Relaxed structures: I-42d CuAlSe2(110) on F-43m ZnSe(110)

1 cell of CuAlSe2(110) on 2 of ZnSe(110), with [1-1-1] along [1-1-2]; the film is strained by +2.5% and +1.2% in the plane and −1.5% along its normal. The learned potential PET-MAD placed the film on the substrate, for up to three pairs of terminations. DFT then relaxed up to 6 Å on each side of the interface, with the rest of the substrate held and the rest of the film rigid, and the same atoms of each slab alone.

The strained slab of I-42d CuAlSe2(110) alone (12 Al, 12 Cu and 24 Se atoms), relaxed in r2SCAN+rVV10:
48
Lattice="3.9914 5.6447 0 -3.9914 5.6447 0 0 0 35.84" pbc="T T F"
Se 0.011 4.168 6.918
Se 0.061 9.884 7.287
Cu 1.933 3.231 7.859
Al -1.844 3.296 7.96
Cu -0.159 5.264 9.008
Al 3.943 5.65 9.188
Se -1.991 6.947 9.225
Se 1.891 6.902 9.151
Cu 1.974 8.438 11.007
Al -1.97 8.427 11.114
Se -0.014 9.846 11.143
Se 0.016 4.15 11.153
Al -0.006 5.63 13.063
Cu 3.983 5.643 13.068
Se -1.988 7.019 13.06
Se 1.975 7.023 13.067
Cu 1.987 2.823 15.004
Se -0.02 4.202 15.004
Al 1.992 8.452 15.007
Se 0.008 9.841 15.011
Se 2.003 7.019 16.943
Al -0.006 11.275 16.947
Cu -0.008 5.643 16.952
Se -2.016 7.023 16.95
Se 0.008 4.196 18.895
Al -1.999 8.452 18.89
Cu 1.987 8.467 18.887
Se -0.02 9.846 18.887
Al -0.006 5.63 20.83
Cu 3.983 5.643 20.835
Se -1.988 7.019 20.826
Se 1.975 7.023 20.834
Cu 1.987 2.823 22.771
Se -0.02 4.202 22.77
Al 1.992 8.452 22.773
Se 0.008 9.841 22.778
Al -3.963 5.604 24.725
Se -2.01 7.024 24.692
Se 2.013 6.971 24.685
Cu -0.022 5.617 24.829
Al 1.949 2.824 26.648
Se 0.006 9.767 26.612
Se -0.103 4.077 26.685
Cu 1.853 8.085 26.832
Al 0.149 6.115 27.879
Cu -0.072 0.407 27.973
Se -1.936 7.057 28.548
Se 2.002 6.987 28.922
